Relaxed surfaces of LaAg5 (P6/mmm)

Miller indices refer to the conventional cell with roughly a = 5.6 Å, c = 4.6 Å. A slab's termination, or an adsorbate's site, needn't be the most stable one. Unless it was free, the lattice is the bulk crystal's, which may come from another functional.

A (10-10) slab (10 Ag and 2 La atoms), relaxed in r2SCAN with the first 6 atoms held:
12
Lattice="4.6748 0 0 0 5.6095 0 0 0 23.7367" pbc="T T F"
Ag 2.337 2.805 6.554
La 0 0 6.745
Ag 0 2.805 8.194
Ag 2.337 1.402 8.999
Ag 2.337 4.207 8.999
Ag 0 0 9.809
Ag 2.337 0 11.423
La 0 2.805 11.46
Ag 0 0 13.196
Ag 2.337 1.45 13.77
Ag 2.337 4.159 13.77
Ag 0 2.805 14.515

A (10-10) slab with H added as an adsorbate (20 Ag, 1 H and 4 La atoms), relaxed in r2SCAN with the first 12 atoms held:
25
Lattice="4.6748 5.6095 0 -4.6748 5.6095 0 0 0 23.7367" pbc="T T F"
Ag 0 2.805 6.745
Ag 0 8.414 6.745
Ag -2.337 4.16 7.469
Ag 2.337 4.16 7.469
Ag -2.337 7.059 7.469
Ag 2.337 7.059 7.469
Ag 0 0 8.052
Ag 0 5.61 8.052
La 0 2.805 9.809
Ag -2.337 5.61 9.809
Ag 2.337 5.61 9.809
La 0 8.414 9.809
Ag 0.006 0.006 11.432
Ag -0.006 5.616 11.432
Ag 2.337 7.095 12.147
Ag -2.337 7.054 12.208
Ag -2.337 4.27 12.347
Ag 2.337 4.266 12.309
Ag 0.005 2.866 13.07
Ag -0.005 8.476 13.07
La 0.198 5.698 14.542
La 4.476 5.698 14.542
Ag -2.337 8.264 14.701
Ag 2.337 8.369 14.718
H 2.337 6.397 15.396

A (10-10) slab with H added as an adsorbate (20 Ag, 1 H and 4 La atoms), relaxed in r2SCAN with the first 12 atoms held:
25
Lattice="4.6748 5.6095 0 -4.6748 5.6095 0 0 0 23.7367" pbc="T T F"
Ag 0 2.805 6.745
Ag 0 8.414 6.745
Ag -2.337 4.16 7.469
Ag 2.337 4.16 7.469
Ag -2.337 7.059 7.469
Ag 2.337 7.059 7.469
Ag 0 0 8.052
Ag 0 5.61 8.052
La 0 2.805 9.809
Ag -2.337 5.61 9.809
Ag 2.337 5.61 9.809
La 0 8.414 9.809
Ag -0.021 0.038 11.431
Ag -0.021 5.571 11.431
Ag -2.434 4.226 12.318
Ag 2.37 4.22 12.277
Ag -2.304 6.999 12.277
Ag 2.241 6.993 12.318
Ag -0.052 2.805 12.804
Ag -0.054 8.414 13.227
La 0.058 0.258 14.537
La 0.058 5.352 14.537
Ag 2.271 2.805 14.724
Ag 2.32 8.414 14.741
H 0.463 2.805 15.229

A (10-10) slab with CO added as an adsorbate (20 Ag, 1 C, 4 La and 1 O atoms), relaxed in r2SCAN with the first 12 atoms held:
26
Lattice="4.6748 5.6095 0 -4.6748 5.6095 0 0 0 23.7367" pbc="T T F"
Ag 0 2.805 6.745
Ag 0 8.414 6.745
Ag -2.337 4.16 7.469
Ag 2.337 4.16 7.469
Ag -2.337 7.059 7.469
Ag 2.337 7.059 7.469
Ag 0 0 8.052
Ag 0 5.61 8.052
La 0 2.805 9.809
Ag -2.337 5.61 9.809
Ag 2.337 5.61 9.809
La 0 8.414 9.809
Ag 0.018 0.024 11.469
Ag -0.006 5.62 11.471
Ag 2.334 7.101 12.137
Ag 2.353 4.249 12.237
Ag -2.318 7.063 12.206
Ag -2.342 4.267 12.327
Ag 0.028 2.865 13.016
Ag 0.013 8.461 13.082
La 0.098 5.63 14.738
La 4.349 5.715 14.706
Ag -2.332 8.347 14.665
Ag 2.409 8.292 14.672
C 2.358 6.254 15.864
O 1.342 6.177 16.611

A (10-10) slab with CO added as an adsorbate (20 Ag, 1 C, 4 La and 1 O atoms), relaxed in r2SCAN with the first 12 atoms held:
26
Lattice="4.6748 5.6095 0 -4.6748 5.6095 0 0 0 23.7367" pbc="T T F"
Ag 0 2.805 6.745
Ag 0 8.414 6.745
Ag -2.337 4.16 7.469
Ag 2.337 4.16 7.469
Ag -2.337 7.059 7.469
Ag 2.337 7.059 7.469
Ag 0 0 8.052
Ag 0 5.61 8.052
La 0 2.805 9.809
Ag -2.337 5.61 9.809
Ag 2.337 5.61 9.809
La 0 8.414 9.809
Ag 0 5.568 11.445
Ag 0 0.102 11.484
Ag -2.268 7.133 12.131
Ag 2.268 7.133 12.131
Ag -2.394 4.321 12.375
Ag 2.394 4.321 12.375
Ag 0 2.917 12.895
Ag 0 8.531 13.23
La 0 0.425 14.707
La 0 5.473 14.657
Ag -2.338 8.157 14.701
Ag 2.338 8.157 14.701
C 0 2.712 15.6
O 0 3.804 16.258

A (10-10) slab (20 Ag and 4 La atoms), relaxed in r2SCAN with the first 12 atoms held:
24
Lattice="4.6748 5.6095 0 -4.6748 5.6095 0 0 0 23.7367" pbc="T T F"
Ag 0 2.805 6.745
Ag 0 8.414 6.745
Ag -2.337 4.16 7.469
Ag 2.337 4.16 7.469
Ag -2.337 7.059 7.469
Ag 2.337 7.059 7.469
Ag 0 0 8.052
Ag 0 5.61 8.052
La 0 2.805 9.809
Ag -2.337 5.61 9.809
Ag 2.337 5.61 9.809
La 0 8.414 9.809
Ag 0.002 0.003 11.414
Ag -0.006 5.613 11.413
Ag 2.335 7.024 12.234
Ag -2.34 4.241 12.314
Ag 2.335 4.233 12.277
Ag -2.34 7.015 12.266
Ag -0.003 2.821 13.047
Ag -0.003 8.432 13.044
La 0.022 5.635 14.491
La 4.64 5.633 14.493
Ag 2.333 8.325 14.705
Ag -2.338 8.407 14.702
